Relaxed structures from a DFT study of these cases:
- Sc vacancy in ScAl (Pm-3m)
- interstitial Al in ScAl (Pm-3m)
- interstitial Sc in ScAl (Pm-3m)
- Al on Sc's site in ScAl (Pm-3m)
- Al vacancy in ScAl (Pm-3m)
- Sc on Al's site in ScAl (Pm-3m)

They can include metastable forms and reference structures, such as a clean host or a free molecule. Learned potentials proposed many of the starting structures, and made any amorphous part.

A periodic cell (Al109Sc107), relaxed in r2SCAN:
216
Lattice="10.1136 10.1136 10.1136 -10.1136 10.1136 -10.1136 -10.1136 10.1136 10.1136" pbc="T T T"
Sc -8.428 8.456 -8.428
Al -10.063 10.164 -6.793
Al -6.793 10.164 -6.793
Sc -5.054 5.053 -5.054
Sc -5.069 8.44 -5.069
Sc -8.428 8.452 -5.08
Sc -11.775 11.799 -5.08
Sc -8.428 11.799 -5.085
Sc -5.08 11.799 -5.08
Al -3.363 3.365 -3.363
Al -3.371 6.742 -3.371
Al -6.749 6.75 -3.379
Al -10.112 10.115 -3.367
Al -6.744 10.115 -3.367
Al -3.379 10.12 -3.379
Al -13.477 13.478 -3.379
Al -10.112 13.483 -3.367
Al -6.744 13.483 -3.367
Al -3.379 13.478 -3.379
Sc -1.662 1.686 -1.662
Sc -1.673 5.045 -1.673
Sc -5.06 5.06 -1.689
Sc -5.054 8.425 -1.682
Sc -1.689 8.432 -1.689
Sc -8.428 11.799 -1.688
Sc -5.055 11.799 -1.686
Sc -1.685 11.799 -1.685
Sc -15.167 15.167 -1.689
Sc -11.802 15.174 -1.682
Sc -8.428 15.172 -1.686
Sc -5.054 15.174 -1.682
Sc -1.689 15.167 -1.689
Al -3.363 6.735 0.006
Al 0.001 6.747 0.001
Al -10.113 10.114 -0.001
Al -6.743 10.114 -0.001
Al -3.371 10.116 0.002
Al 0 10.113 0
Al -10.113 13.484 -0.001
Al -6.743 13.484 -0.001
Al -3.371 13.482 0.002
Al 0 13.486 0
Al -13.493 16.864 0.006
Al -10.111 16.856 0.002
Al -6.745 16.856 0.002
Al -3.363 16.864 0.006
Al 0.001 16.852 0.001
Al 0.051 0.051 0.051
Al 0.051 3.32 0.051
Sc -1.657 1.686 1.686
Al 1.686 1.686 1.686
Sc -1.662 5.033 1.686
Sc 1.686 5.029 1.686
Sc -5.057 5.059 1.686
Sc -8.428 8.43 1.686
Sc -5.057 8.428 1.686
Sc -1.688 8.428 1.686
Sc 1.686 8.426 1.686
Sc -11.797 11.799 1.686
Sc -8.428 11.799 1.686
Sc -5.059 11.799 1.686
Sc -1.684 11.799 1.686
Sc 1.686 11.799 1.686
Sc -15.168 15.17 1.686
Sc -11.799 15.17 1.686
Sc -8.428 15.168 1.686
Sc -5.057 15.17 1.686
Sc -1.688 15.17 1.686
Sc 1.686 15.173 1.686
Sc -11.799 18.539 1.686
Sc -8.428 18.544 1.686
Sc -5.057 18.539 1.686
Sc -15.194 18.565 1.686
Sc -1.662 18.565 1.686
Al 0.051 3.32 3.32
Al 3.32 3.32 3.32
Al -3.363 6.735 3.365
Al 0.001 6.747 3.37
Al 3.37 6.747 3.37
Al -10.113 10.114 3.372
Al -6.743 10.114 3.372
Al -3.371 10.116 3.369
Al 0 10.113 3.371
Al 3.371 10.113 3.371
Al -10.113 13.484 3.372
Al -6.743 13.484 3.372
Al -3.371 13.482 3.369
Al 0 13.486 3.371
Al 3.371 13.486 3.371
Al -13.493 16.864 3.365
Al -10.111 16.856 3.369
Al -6.745 16.856 3.369
Al -3.363 16.864 3.365
Al 0.001 16.852 3.37
Al 3.37 16.852 3.37
Al -13.48 20.228 3.37
Al -10.114 20.228 3.371
Al -6.742 20.228 3.371
Al -3.376 20.228 3.37
Sc -1.673 5.045 5.045
Sc 1.686 5.033 5.033
Sc 5.045 5.045 5.045
Sc -1.673 18.554 5.045
Sc -5.06 5.06 5.06
Sc -5.054 8.425 5.053
Sc -1.689 8.432 5.06
Sc 1.686 8.428 5.059
Sc 5.06 8.432 5.06
Sc -8.428 11.799 5.059
Sc -5.055 11.799 5.057
Sc -1.685 11.799 5.057
Sc 1.686 11.799 5.055
Sc 5.057 11.799 5.057
Sc -11.802 15.174 5.053
Sc -8.428 15.172 5.057
Sc -5.054 15.174 5.053
Sc -1.689 15.167 5.06
Sc 1.686 15.17 5.059
Sc -11.796 18.538 5.06
Sc -8.428 18.542 5.057
Sc -5.06 18.538 5.06
Sc -11.799 21.913 5.059
Sc -8.428 21.913 5.055
Sc -5.057 21.913 5.059
Al -3.371 6.742 6.742
Al 0.006 6.735 6.735
Al 3.365 6.735 6.735
Al 6.742 6.742 6.742
Al -10.112 10.115 6.738
Al -6.744 10.115 6.738
Al 0.002 10.116 6.742
Al 3.369 10.116 6.742
Al -10.112 13.483 6.738
Al -6.744 13.483 6.738
Al 0.002 13.482 6.742
Al 3.369 13.482 6.742
Al -3.371 16.856 6.742
Al 0.006 16.864 6.735
Al -10.111 20.23 6.742
Al -6.745 20.23 6.742
Al -3.363 20.233 6.735
Al -10.111 23.596 6.742
Al -6.745 23.596 6.742
Al -6.749 6.75 6.75
Al -3.379 10.12 6.75
Al 6.75 10.12 6.75
Al -3.379 13.478 6.75
Al -10.107 16.848 6.75
Al -6.749 16.848 6.75
Sc -5.069 8.44 8.44
Sc -1.682 8.425 8.425
Sc 1.686 8.428 8.428
Sc 5.053 8.425 8.425
Sc 8.44 8.44 8.44
Sc -1.686 11.799 8.426
Sc 1.686 11.799 8.43
Sc 5.057 11.799 8.426
Sc -5.069 15.158 8.44
Sc -1.682 15.174 8.425
Sc 1.686 15.17 8.428
Sc -8.428 18.541 8.426
Sc -5.054 18.545 8.425
Sc -1.689 18.538 8.432
Sc 1.686 18.539 8.428
Sc -8.428 21.913 8.43
Sc -5.057 21.913 8.428
Sc -1.688 21.913 8.428
Sc -8.428 25.284 8.426
Sc -8.428 8.452 8.452
Sc -8.428 11.799 8.456
Sc -5.08 11.799 8.452
Sc -8.428 15.147 8.452
Al -3.367 10.115 10.115
Al -0.001 10.114 10.114
Al 3.372 10.114 10.114
Al 6.738 10.115 10.115
Al -3.367 13.483 10.115
Al -0.001 13.484 10.114
Al 3.372 13.484 10.114
Al 6.738 13.483 10.115
Al -3.379 16.848 10.12
Al -6.744 16.86 10.115
Al 0.002 16.856 10.116
Al 3.369 16.856 10.116
Al -6.743 20.226 10.114
Al -3.371 20.23 10.116
Al -6.743 23.599 10.114
Al -3.371 23.596 10.116
Al -6.744 26.965 10.115
Al -6.793 10.164 10.164
Al -6.793 13.434 10.164
Sc -5.085 11.799 11.799
Sc -1.688 11.799 11.799
Sc 1.686 11.799 11.799
Sc 5.059 11.799 11.799
Sc -5.08 15.147 11.799
Sc -1.686 15.172 11.799
Sc 1.686 15.168 11.799
Sc -5.055 18.541 11.799
Sc -1.685 18.542 11.799
Sc -5.059 21.913 11.799
Al -3.367 13.483 13.483
Al -0.001 13.484 13.484
Al 3.372 13.484 13.484
Al 6.738 13.483 13.483
Al -3.379 16.848 13.478
Al 0.002 16.856 13.482
Al 3.369 16.856 13.482
Al -3.371 20.23 13.482
Al -3.371 23.596 13.482
Sc -1.682 15.174 15.174
Sc 1.686 15.17 15.17
Sc -1.689 18.538 15.167
Sc 1.686 18.539 15.17
Sc -1.688 21.913 15.17
Al 0.006 16.864 16.864
